Relaxed crystal structures

BaHfSiO5 (C2/c), relaxed in PBE:
{"group": "A2/a", "cell": {"a": 7.626, "b": 9.43, "c": 7.115, "beta": 114.28}, "sites": [["Ba", "4e", 0.25, 0.1669, 0], ["Hf", "4b", 0.5, 0, 0.5], ["Si", "4e", 0.75, 0.1871, 0], ["O", "4e", 0.75, 0.0666, 0.5], ["O", "8f", 0.8923, 0.0804, 0.1867], ["O", "8f", 0.3817, 0.2103, 0.4166]]}

Ba3Hf3O6(BO3)2 (P-62m), relaxed in PBE:
{"group": "P-62m", "cell": {"a": 9.086, "c": 4.077}, "sites": [["Ba", "3g", 0.5926, 0, 0.5], ["Hf", "3f", 0.2435, 0, 0], ["B", "2c", "1/3", "2/3", 0], ["O", "3f", 0.7989, 0, 0], ["O", "3g", 0.2761, 0, 0.5], ["O", "6j", 0.5204, 0.177, 0]]}
